Relaxed structures from a DFT study of these cases:
- a Ge dangling bond (backed by two O and one Ge) with added F near the interface of GeO2 on Ge(001) (model 2)
- a Ge dangling bond (backed by two O and one Ge) near the interface of GeO2 on Ge(001) (model 2)

They can include metastable forms and reference structures, such as a clean host or a free molecule. Learned potentials proposed many of the starting structures, and made any amorphous part.

A periodic cell (FGe124H4O64, net moment 1 μB), relaxed in r2SCAN:
193
Lattice="11.3532 0 0 0 11.3532 0 -0.3471 0.6245 28.2975" pbc="T T T"
O 11.112 2.508 0.045
Ge 4.569 4.322 0.077
O 6.197 8.167 0.087
O 0.667 8.393 0.148
Ge 7.632 1.666 0.155
O 3.973 9.776 0.304
O 9.863 10.168 0.849
O 9.542 4.49 1.01
Ge 5.204 8.957 1.311
Ge 2.905 5.697 1.402
Ge 5.859 2.827 1.522
Ge 11.071 9.017 1.515
Ge 8.401 5.71 1.627
Ge 8.706 11.337 1.599
Ge 2.247 0.755 1.731
Ge 0.376 2.44 1.719
Ge 1.371 4.411 2.821
Ge 4.125 7.274 2.82
Ge 9.816 7.312 2.824
Ge 6.911 10.142 2.784
Ge 4.192 1.646 2.932
Ge 1.288 10.226 2.979
Ge 9.918 1.499 3.091
Ge 6.968 4.375 3.053
Ge 11.264 5.859 4.227
Ge 8.324 8.671 4.245
Ge 5.578 0.171 4.313
Ge 5.557 5.908 4.338
Ge 2.721 8.694 4.272
Ge 8.458 2.983 4.404
Ge 2.794 3.101 4.353
Ge 11.27 0.137 4.548
Ge 9.889 4.449 5.74
Ge 1.296 7.278 5.712
Ge 4.162 10.093 5.71
Ge 1.397 1.632 5.79
Ge 6.983 1.582 5.778
Ge 4.15 4.504 5.787
Ge 6.994 7.289 5.761
Ge 9.745 10.055 5.763
Ge 8.439 5.853 7.148
Ge 2.785 0.169 7.194
Ge 8.405 0.161 7.208
Ge -0.055 3.037 7.187
Ge 5.578 3.056 7.181
Ge 2.708 5.88 7.201
Ge 5.568 8.706 7.196
Ge 11.197 8.659 7.172
Ge 1.27 10.127 8.547
Ge 4.157 1.645 8.599
Ge 9.848 1.609 8.581
Ge 1.312 4.453 8.636
Ge 7.019 4.453 8.584
Ge 9.831 7.235 8.616
Ge 4.157 7.26 8.605
F 4.158 10.121 8.6
Ge 7.004 10.116 8.623
Ge 8.424 3.026 10.01
Ge 5.576 5.834 10.039
Ge 2.748 8.747 9.965
Ge 8.413 8.667 10.028
Ge -0.1 11.537 10.032
Ge 5.557 11.549 10.017
Ge 2.75 3.041 10.062
Ge -0.103 5.851 10.078
Ge 6.972 1.652 11.419
Ge 1.355 7.312 11.399
Ge 4.129 10.148 11.426
Ge 9.836 10.083 11.426
Ge 1.332 1.603 11.477
Ge 4.171 4.438 11.509
Ge 9.82 4.412 11.457
Ge 6.965 7.282 11.47
Ge 8.37 11.522 12.763
Ge -0.104 3.025 12.912
Ge 8.389 5.831 12.89
Ge 2.746 5.916 12.875
Ge -0.076 8.663 12.851
Ge 5.5 8.724 12.865
Ge 2.793 11.545 12.908
Ge 5.61 3.039 12.963
Ge 9.77 1.516 14.198
Ge 1.378 10.063 14.243
Ge 6.927 10.182 14.2
Ge 1.327 4.525 14.284
Ge 9.9 7.197 14.257
Ge 4.225 1.559 14.377
Ge 6.994 4.484 14.431
Ge 4.111 7.339 14.363
Ge 8.267 8.574 15.421
Ge -0.052 11.507 15.53
Ge 2.792 3.104 15.596
Ge 8.393 2.906 15.655
Ge -0.107 5.855 15.835
Ge 5.841 6.297 15.801
Ge 2.681 8.702 15.842
Ge 5.634 11.455 15.869
O 7.093 7.484 16.169
H 3.613 3.967 16.563
Ge 1.2 1.775 16.804
O 8.847 9.369 16.875
Ge 10.103 3.99 16.975
Ge 7.062 1.605 17.215
Ge 1.061 7.475 17.322
Ge 4.052 10.122 17.298
Ge 10.392 10.1 17.281
O 5.231 6.204 17.477
O 0.048 2.918 17.556
O 0.024 8.78 17.94
O 5.922 2.731 18.054
Ge 2.6 0.557 18.38
O 9.203 4.244 18.479
O 4.561 8.927 18.544
O 9.995 11.252 18.546
O 1.685 6.626 18.759
Ge 5.291 7.354 18.815
Ge 8.359 0.455 18.944
O 7.329 10.367 18.984
O 3.341 2.019 19.115
Ge 4.999 2.388 19.502
O 1.606 11.009 19.521
O 6.802 7.719 19.638
O 4.399 6.395 19.995
Ge 9.865 4.226 20.09
O 5.618 0.888 20.165
H 8.498 1.158 20.29
O 10.783 5.713 20.267
Ge 1.177 5.896 20.275
Ge 7.29 9.257 20.314
O 10.857 2.828 20.461
O 1.885 4.288 20.532
O 5.176 3.629 20.696
O 8.862 9.06 21.021
O 8.455 3.991 21.077
Ge 5.037 5.289 21.189
Ge 1.1 11.266 21.169
Ge 0.965 3.051 21.401
O 10.746 11.062 21.389
O 1.713 1.499 21.613
O 6.344 9.982 21.622
O 1.575 6.89 21.655
Ge 5.713 11.598 21.784
O 6.538 5.849 21.872
O 1.817 9.955 22.047
O 4.001 8.291 22.349
Ge 9.748 9.935 22.261
Ge 7.89 4.91 22.439
O 3.876 5.375 22.488
O 4.194 11.324 22.589
O 6.51 1.482 22.697
Ge 2.992 6.864 22.677
Ge 3.344 9.837 22.85
O 9.243 5.899 22.915
O 0.522 3.639 22.984
O 10.42 8.6 23.155
O 8.772 10.955 23.301
O 7.442 3.913 23.786
Ge 9.372 7.37 23.835
O 7.723 7.973 23.982
Ge 6.719 2.383 24.172
O 0.588 11.075 24.204
O 2.628 6.963 24.387
H 1.285 10.415 24.363
Ge 0.914 3.285 24.646
O 2.998 9.752 24.583
O 2.556 2.687 24.746
Ge 8.458 11.229 24.998
O 5.328 2.806 25.125
O 7.853 1.511 25.169
O 10.249 7.088 25.3
O 5.123 8.121 25.341
O -0.142 2.13 25.429
O 0.717 4.819 25.42
Ge 3.372 8.212 25.374
Ge 6.829 8.495 25.399
O 7.138 10.216 25.569
Ge 0.103 11.772 25.725
Ge 3.807 2.733 25.956
O 9.845 11.133 26.068
Ge 10.778 5.694 26.182
O 9.369 4.701 26.509
O 7.54 7.555 26.689
O 2.55 8.151 26.895
O 3.847 1.289 26.955
O 3.495 4.127 26.976
O 1.27 11.346 26.96
H 6.613 1.796 27.187
O 5.343 6.091 27.621
O 0.152 6.364 27.613
Ge 9.163 3.859 28.04
Ge 2.672 11.781 27.961
Ge 6.609 7.215 28.136
Ge 1.318 7.608 28.057

A periodic cell (FGe124H4O64, net moment 1 μB), relaxed in r2SCAN:
193
Lattice="11.3532 0 0 0 11.3532 0 -0.3471 0.6245 28.2975" pbc="T T T"
O 11.102 2.517 0.033
Ge 7.628 1.682 0.149
Ge 4.569 4.327 0.077
O 6.158 8.159 0.072
O 0.656 8.403 0.148
O 3.934 9.767 0.296
O 9.864 10.186 0.847
O 9.53 4.499 1.001
Ge 5.179 8.967 1.296
Ge 2.909 5.72 1.392
Ge 5.858 2.837 1.527
Ge 11.064 9.03 1.516
Ge 8.392 5.72 1.621
Ge 8.703 11.356 1.59
Ge 2.236 0.765 1.734
Ge 0.369 2.452 1.706
Ge 6.874 10.166 2.736
Ge 1.359 4.436 2.781
Ge 4.119 7.293 2.83
Ge 9.8 7.32 2.816
Ge 4.185 1.659 2.931
Ge 1.28 10.238 2.989
Ge 9.912 1.521 3.085
Ge 6.963 4.392 3.06
Ge 11.259 5.861 4.205
Ge 8.252 8.681 4.172
Ge 5.573 0.179 4.309
Ge 2.8 3.16 4.305
Ge 5.537 5.915 4.346
Ge 2.711 8.704 4.283
Ge 8.454 3.003 4.401
Ge 11.246 0.147 4.547
Ge 1.403 1.692 5.723
Ge 9.897 4.46 5.742
Ge 1.283 7.273 5.701
Ge 4.175 10.09 5.728
Ge 9.644 10.056 5.679
Ge 6.976 1.594 5.771
Ge 4.137 4.52 5.805
Ge 6.998 7.289 5.752
Ge 11.088 8.643 7.024
Ge 2.804 0.25 7.092
Ge 8.389 0.173 7.189
Ge -0.052 3.035 7.18
Ge 5.572 3.053 7.17
Ge 2.695 5.902 7.212
Ge 8.444 5.861 7.15
Ge 5.592 8.703 7.189
Ge 0.798 10.612 8.043
Ge 4.161 1.623 8.601
Ge 9.845 1.605 8.596
Ge 1.324 4.44 8.645
Ge 7.039 4.428 8.58
Ge 4.268 7.186 8.611
Ge 9.838 7.261 8.612
Ge 6.999 10.121 8.629
F 1.875 9.146 9.022
Ge 5.596 0.224 10.008
Ge 8.435 3.029 10.002
Ge -0.095 5.846 10.049
Ge 8.412 8.67 10.027
Ge 2.751 3.019 10.062
Ge 5.647 5.786 10.062
Ge -0.112 11.574 10.085
Ge 3.02 8.42 10.275
Ge 7.005 1.647 11.44
Ge 9.849 10.066 11.441
Ge 1.338 1.615 11.516
Ge 4.191 4.403 11.514
Ge 9.831 4.417 11.469
Ge 1.348 7.191 11.521
Ge 7.004 7.27 11.492
Ge 4.206 10.179 11.452
Ge 8.381 11.494 12.77
Ge -0.09 3.04 12.928
Ge 2.785 5.833 12.942
Ge 8.414 5.819 12.902
Ge -0.059 8.658 12.865
Ge 5.554 8.719 12.875
Ge 2.796 11.538 12.902
Ge 5.618 3.013 12.97
Ge 9.779 1.51 14.192
Ge 6.963 10.168 14.245
Ge 9.923 7.183 14.273
Ge 1.401 10.05 14.254
Ge 4.239 1.529 14.387
Ge 1.342 4.486 14.351
Ge 7.005 4.467 14.435
Ge 4.144 7.332 14.367
Ge 8.298 8.549 15.441
Ge -0.051 11.491 15.521
Ge 2.804 3.049 15.627
Ge 8.404 2.893 15.655
Ge 5.862 6.281 15.796
Ge 2.702 8.683 15.841
Ge -0.094 5.847 15.861
Ge 5.643 11.441 15.885
O 7.136 7.438 16.179
H 3.639 3.907 16.585
Ge 1.195 1.739 16.826
O 8.883 9.3 16.917
Ge 10.109 3.977 16.982
Ge 7.068 1.604 17.218
Ge 1.078 7.47 17.332
Ge 4.058 10.111 17.306
Ge 10.407 10.086 17.284
O 5.235 6.195 17.466
O 0.056 2.905 17.56
O 0.083 8.806 17.953
O 5.927 2.735 18.052
Ge 2.601 0.533 18.399
O 9.203 4.22 18.485
O 4.569 8.914 18.547
O 10.006 11.255 18.532
O 1.702 6.62 18.767
Ge 5.3 7.34 18.808
Ge 8.369 0.452 18.942
O 7.338 10.363 18.972
O 3.349 2.002 19.117
Ge 5.004 2.384 19.499
O 6.811 7.711 19.629
O 1.634 10.981 19.555
O 4.408 6.384 19.989
Ge 9.87 4.214 20.094
O 5.643 0.89 20.156
H 8.514 1.142 20.294
O 10.789 5.702 20.26
Ge 1.183 5.886 20.277
Ge 7.294 9.252 20.301
O 10.864 2.817 20.463
O 1.892 4.279 20.538
O 5.173 3.621 20.699
O 8.867 9.059 21.011
O 8.466 3.98 21.089
Ge 5.042 5.283 21.188
Ge 1.102 11.259 21.19
Ge 0.969 3.044 21.407
O 10.744 11.065 21.39
O 1.714 1.493 21.627
O 6.349 9.977 21.611
O 1.576 6.881 21.659
Ge 5.717 11.592 21.772
O 6.547 5.846 21.863
O 1.799 9.944 22.079
O 4.003 8.29 22.341
Ge 9.742 9.936 22.256
Ge 7.893 4.907 22.442
O 3.884 5.376 22.491
O 4.183 11.322 22.547
O 6.501 1.473 22.702
Ge 2.996 6.863 22.675
Ge 3.345 9.835 22.844
O 9.244 5.895 22.922
O 0.519 3.642 22.985
O 10.415 8.603 23.152
O 8.764 10.956 23.293
O 7.427 3.913 23.786
Ge 9.372 7.372 23.834
O 7.722 7.97 23.981
Ge 6.707 2.382 24.171
O 0.591 11.089 24.206
O 2.626 6.974 24.383
H 1.294 10.435 24.365
Ge 0.905 3.289 24.648
O 3.025 9.766 24.583
O 2.545 2.686 24.752
Ge 8.448 11.231 24.99
O 5.317 2.803 25.126
O 7.844 1.512 25.168
O 10.253 7.1 25.299
O 5.124 8.104 25.341
O -0.159 2.138 25.427
O 0.715 4.825 25.42
Ge 3.375 8.22 25.37
Ge 6.827 8.496 25.396
O 7.125 10.219 25.557
Ge 0.09 11.78 25.723
Ge 3.797 2.734 25.96
O 9.834 11.133 26.06
Ge 10.779 5.706 26.182
O 9.366 4.716 26.502
O 7.542 7.57 26.694
O 2.538 8.168 26.882
O 3.835 1.289 26.959
O 3.487 4.126 26.982
O 1.249 11.358 26.966
H 6.595 1.814 27.187
O 5.355 6.075 27.607
O 0.154 6.374 27.613
Ge 9.155 3.87 28.029
Ge 2.654 11.787 27.962
Ge 6.599 7.219 28.131
Ge 1.316 7.625 28.052

A periodic cell (FGe124H4O64, charge -1), relaxed in r2SCAN:
193
Lattice="11.3532 0 0 0 11.3532 0 -0.3471 0.6245 28.2975" pbc="T T T"
O 11.105 2.515 0.034
Ge 4.575 4.329 0.078
O 6.153 8.16 0.058
O 0.655 8.402 0.142
Ge 7.634 1.681 0.158
O 3.937 9.759 0.28
O 9.878 10.193 0.843
O 9.535 4.512 0.985
Ge 5.182 8.968 1.294
Ge 2.916 5.72 1.399
Ge 5.863 2.837 1.527
Ge 11.07 9.031 1.52
Ge 8.396 5.719 1.632
Ge 8.712 11.353 1.598
Ge 2.235 0.758 1.748
Ge 0.373 2.446 1.711
Ge 6.88 10.161 2.733
Ge 1.361 4.436 2.777
Ge 4.129 7.293 2.835
Ge 9.8 7.323 2.818
Ge 4.188 1.665 2.929
Ge 1.283 10.23 3.004
Ge 9.922 1.514 3.099
Ge 6.97 4.385 3.068
Ge 11.258 5.859 4.2
Ge 8.257 8.685 4.175
Ge 5.58 0.183 4.3
Ge 2.805 3.167 4.297
Ge 2.722 8.697 4.296
Ge 8.461 2.999 4.415
Ge 5.545 5.912 4.354
Ge 11.253 0.141 4.572
Ge 1.444 1.677 5.727
Ge 1.285 7.253 5.698
Ge 9.674 10.015 5.705
Ge 4.196 10.095 5.724
Ge 6.981 1.583 5.78
Ge 4.148 4.509 5.805
Ge 9.906 4.46 5.752
Ge 7.011 7.283 5.753
Ge 2.797 0.185 7.118
Ge 11.176 8.646 7.076
Ge 8.411 0.17 7.189
Ge -0.051 3.009 7.175
Ge 5.572 3.045 7.177
Ge 2.693 5.883 7.199
Ge 8.447 5.861 7.16
Ge 5.604 8.704 7.18
Ge 0.559 10.873 7.808
Ge 4.149 1.601 8.588
Ge 9.82 1.627 8.619
Ge 1.316 4.429 8.64
Ge 7.002 4.463 8.587
Ge 4.212 7.237 8.589
Ge 9.855 7.265 8.604
Ge 7.006 10.125 8.628
F 1.737 9.357 9.313
Ge 8.398 3.06 10.002
Ge -0.098 5.841 10.049
Ge 8.429 8.678 10.025
Ge 5.588 11.572 10.009
Ge -0.111 0.221 10.066
Ge 2.742 3.002 10.057
Ge 5.596 5.835 10.051
Ge 2.96 8.466 10.257
Ge 6.997 1.647 11.436
Ge 9.864 10.084 11.44
Ge 1.321 1.599 11.514
Ge 4.182 4.4 11.501
Ge 9.825 4.415 11.467
Ge 1.356 7.17 11.526
Ge 7.006 7.278 11.48
Ge 4.221 10.156 11.464
Ge 8.377 11.492 12.764
Ge -0.089 3.04 12.925
Ge 2.781 5.818 12.947
Ge 8.412 5.821 12.892
Ge -0.059 8.648 12.854
Ge 5.574 8.72 12.888
Ge 2.799 11.531 12.891
Ge 5.611 3.013 12.963
Ge 9.774 1.511 14.182
Ge 1.399 10.045 14.244
Ge 9.914 7.188 14.269
Ge 6.971 10.178 14.26
Ge 4.226 1.531 14.379
Ge 1.331 4.486 14.358
Ge 7.002 4.47 14.424
Ge 4.147 7.326 14.358
Ge 8.298 8.549 15.453
Ge -0.062 11.481 15.511
Ge 8.402 2.898 15.646
Ge 2.79 3.043 15.628
Ge 5.858 6.279 15.79
Ge 2.703 8.678 15.831
Ge -0.105 5.853 15.862
Ge 5.63 11.448 15.882
O 7.118 7.45 16.183
H 3.621 3.892 16.598
Ge 1.18 1.73 16.819
Ge 10.104 3.978 16.98
O 8.907 9.245 16.951
Ge 7.063 1.608 17.204
Ge 1.082 7.47 17.327
Ge 4.054 10.107 17.298
Ge 10.413 10.076 17.285
O 5.239 6.185 17.469
O 0.044 2.898 17.561
O 0.118 8.823 17.965
O 5.936 2.741 18.059
Ge 2.594 0.527 18.387
O 9.202 4.215 18.492
O 4.571 8.913 18.547
O 10.005 11.245 18.535
O 1.706 6.612 18.765
Ge 5.302 7.339 18.799
Ge 8.368 0.455 18.924
O 7.332 10.366 18.963
O 3.345 1.998 19.108
Ge 4.999 2.38 19.491
O 6.813 7.71 19.625
O 1.64 10.982 19.562
O 4.413 6.385 19.989
Ge 9.881 4.2 20.093
O 5.633 0.885 20.153
H 8.508 1.139 20.28
O 10.798 5.689 20.27
Ge 1.192 5.881 20.273
Ge 7.297 9.253 20.288
O 10.881 2.807 20.46
O 1.905 4.276 20.541
O 5.164 3.613 20.699
O 8.87 9.063 21
O 8.487 3.958 21.104
Ge 5.048 5.279 21.18
Ge 1.108 11.258 21.193
Ge 0.981 3.041 21.409
O 10.75 11.064 21.398
O 1.723 1.489 21.64
O 6.355 9.976 21.604
O 1.587 6.876 21.655
O 6.562 5.835 21.843
Ge 5.721 11.59 21.767
O 1.807 9.943 22.082
O 4.01 8.291 22.337
Ge 9.743 9.931 22.252
Ge 7.9 4.898 22.441
O 3.901 5.379 22.492
O 4.194 11.319 22.558
O 6.51 1.472 22.692
Ge 3.007 6.863 22.672
Ge 3.352 9.833 22.848
O 9.246 5.89 22.926
O 0.526 3.643 22.983
O 10.414 8.594 23.143
O 8.763 10.947 23.291
O 7.417 3.914 23.786
Ge 9.374 7.367 23.839
O 7.725 7.967 23.987
Ge 6.706 2.376 24.167
O 0.592 11.079 24.209
O 2.632 6.973 24.378
H 1.3 10.432 24.37
Ge 0.905 3.287 24.649
O 3.029 9.763 24.585
O 2.542 2.68 24.757
Ge 8.449 11.226 24.989
O 5.308 2.786 25.11
O 7.848 1.509 25.159
O 10.26 7.097 25.299
O 5.128 8.101 25.323
O -0.164 2.133 25.414
O 0.717 4.825 25.416
Ge 3.378 8.216 25.373
Ge 6.83 8.491 25.404
O 7.125 10.216 25.555
Ge 0.092 11.777 25.725
Ge 3.797 2.73 25.965
O 9.835 11.128 26.056
Ge 10.783 5.703 26.189
O 9.373 4.708 26.497
O 7.544 7.566 26.7
O 2.538 8.163 26.877
O 3.833 1.288 26.962
O 3.498 4.132 26.972
O 1.254 11.362 26.962
H 6.609 1.82 27.188
O 5.357 6.079 27.602
O 0.164 6.372 27.613
Ge 9.157 3.868 28.032
Ge 2.654 11.787 27.975
Ge 6.6 7.22 28.143
Ge 1.322 7.626 28.063

A periodic cell (FGe124H4O64, charge +1), relaxed in r2SCAN:
193
Lattice="11.3532 0 0 0 11.3532 0 -0.3471 0.6245 28.2975" pbc="T T T"
Ge 7.67 1.686 0.149
O 11.131 2.515 0.067
Ge 4.591 4.332 0.069
O 6.183 8.157 0.103
O 0.681 8.413 0.158
O 3.972 9.795 0.349
O 9.903 10.191 0.852
O 9.562 4.504 1.026
Ge 5.214 8.969 1.327
Ge 2.93 5.747 1.361
Ge 5.893 2.846 1.509
Ge 11.091 9.028 1.522
Ge 8.416 5.731 1.618
Ge 8.747 11.362 1.591
Ge 2.267 0.774 1.734
Ge 0.398 2.461 1.736
Ge 1.378 4.483 2.758
Ge 4.129 7.291 2.838
Ge 9.823 7.326 2.834
Ge 6.96 10.153 2.762
Ge 4.225 1.669 2.908
Ge 1.312 10.242 2.981
Ge 9.949 1.505 3.116
Ge 6.99 4.396 3.054
Ge 2.86 3.226 4.245
Ge 11.269 5.868 4.224
Ge 5.647 0.204 4.273
Ge 5.572 5.928 4.341
Ge 2.711 8.704 4.29
Ge 8.35 8.7 4.258
Ge 8.48 3.002 4.395
Ge -0.044 0.133 4.569
Ge 1.429 1.793 5.632
Ge 1.296 7.267 5.735
Ge 4.264 10.071 5.656
Ge 7.018 1.598 5.779
Ge 9.905 4.443 5.754
Ge 4.177 4.527 5.806
Ge 7.022 7.289 5.768
Ge 9.768 10.062 5.809
Ge 3.12 0.531 6.818
Ge -0.025 3.03 7.193
Ge 5.609 3.061 7.174
Ge 8.404 5.802 7.156
Ge 2.707 5.88 7.204
Ge 11.082 8.511 7.186
Ge 5.597 8.692 7.198
Ge 8.394 11.509 7.215
F 1.656 10.957 7.623
Ge 9.867 1.57 8.588
Ge 4.228 1.665 8.649
Ge 7.009 4.429 8.611
Ge 4.163 7.264 8.604
Ge 6.991 10.107 8.646
Ge 1.321 4.447 8.656
Ge 9.741 7.142 8.666
Ge 0.929 9.756 8.907
Ge 8.436 2.999 10
Ge 5.564 5.823 10.047
Ge 2.758 8.65 10.049
Ge 5.585 11.544 10.042
Ge 2.722 3.006 10.066
Ge 11.227 5.808 10.089
Ge 8.363 8.628 10.053
Ge 11.149 11.509 10.165
Ge 4.128 10.14 11.422
Ge 1.319 1.574 11.515
Ge 6.986 1.64 11.45
Ge 4.154 4.406 11.512
Ge 9.8 4.381 11.494
Ge 1.321 7.248 11.467
Ge 6.941 7.244 11.509
Ge 9.745 10.03 11.514
Ge 8.313 11.488 12.822
Ge -0.123 2.996 12.931
Ge 8.373 5.8 12.91
Ge 2.741 5.866 12.903
Ge -0.1 8.641 12.883
Ge 5.474 8.698 12.857
Ge 2.781 11.52 12.907
Ge 5.589 3.019 12.966
Ge 9.756 1.482 14.22
Ge 6.877 10.139 14.239
Ge 1.31 4.489 14.31
Ge 9.883 7.165 14.284
Ge 1.373 10.04 14.257
Ge 4.217 1.526 14.385
Ge 4.101 7.317 14.377
Ge 6.976 4.453 14.452
Ge 8.248 8.545 15.426
Ge -0.052 11.487 15.539
Ge 2.784 3.07 15.601
Ge 8.38 2.877 15.666
Ge -0.12 5.825 15.849
Ge 5.831 6.272 15.809
Ge 2.666 8.675 15.851
Ge 5.61 11.434 15.894
O 7.11 7.424 16.187
H 3.624 3.939 16.544
Ge 1.194 1.752 16.825
O 8.817 9.387 16.856
Ge 10.091 3.963 16.983
Ge 7.047 1.589 17.231
Ge 1.039 7.454 17.328
Ge 4.026 10.105 17.311
Ge 10.371 10.083 17.28
O 5.199 6.194 17.473
O 0.04 2.898 17.564
O -0.012 8.752 17.934
O 5.9 2.73 18.036
Ge 2.592 0.539 18.402
O 9.184 4.223 18.477
O 4.547 8.913 18.549
O 9.982 11.251 18.53
O 1.672 6.617 18.762
Ge 5.273 7.337 18.82
Ge 8.347 0.439 18.959
O 7.327 10.344 18.986
O 3.344 1.992 19.138
Ge 5.001 2.39 19.503
O 1.594 10.983 19.528
O 6.784 7.703 19.641
O 4.379 6.38 19.996
Ge 9.839 4.226 20.093
O 5.677 0.909 20.153
H 8.504 1.139 20.302
O 10.759 5.713 20.252
Ge 1.153 5.887 20.277
Ge 7.276 9.238 20.32
O 10.823 2.828 20.478
O 1.858 4.279 20.533
O 5.166 3.628 20.699
O 8.847 9.036 21.029
O 8.418 4.007 21.066
Ge 5.018 5.286 21.2
Ge 1.075 11.257 21.171
Ge 0.939 3.043 21.406
O 10.719 11.06 21.374
O 1.686 1.49 21.605
O 6.338 9.98 21.626
O 1.547 6.884 21.657
Ge 5.71 11.599 21.767
O 6.511 5.855 21.895
O 1.774 9.941 22.059
O 3.984 8.289 22.32
Ge 9.733 9.929 22.256
Ge 7.872 4.918 22.441
O 3.847 5.374 22.491
O 4.144 11.335 22.475
O 6.481 1.461 22.729
Ge 2.971 6.869 22.668
Ge 3.331 9.842 22.804
O 9.235 5.898 22.909
O 0.512 3.627 22.995
O 10.421 8.605 23.152
O 8.769 10.958 23.298
O 7.44 3.911 23.787
Ge 9.375 7.372 23.823
O 7.726 7.976 23.976
Ge 6.72 2.384 24.181
O 0.612 11.106 24.212
O 2.619 6.997 24.38
H 1.328 10.464 24.363
O 3.047 9.792 24.552
Ge 0.924 3.286 24.653
O 2.568 2.69 24.75
Ge 8.465 11.236 24.995
O 7.865 1.52 25.174
O 5.349 2.816 25.163
O 10.255 7.095 25.289
Ge 3.386 8.248 25.345
O 0.742 4.827 25.42
O 5.133 8.117 25.355
Ge 6.837 8.509 25.388
O -0.125 2.146 25.468
O 7.141 10.228 25.568
Ge 0.11 11.781 25.734
Ge 3.814 2.739 25.962
O 9.853 11.137 26.066
Ge 10.803 5.712 26.169
O 9.397 4.721 26.52
O 7.557 7.585 26.689
O 2.552 8.226 26.864
O 3.856 1.296 26.969
O 3.493 4.126 26.992
O 1.273 11.347 26.978
H 6.646 1.795 27.192
O 5.38 6.078 27.606
O 0.179 6.394 27.597
Ge 9.193 3.88 28.045
Ge 1.34 7.648 28.02
Ge 2.678 11.788 27.962
Ge 6.623 7.224 28.122
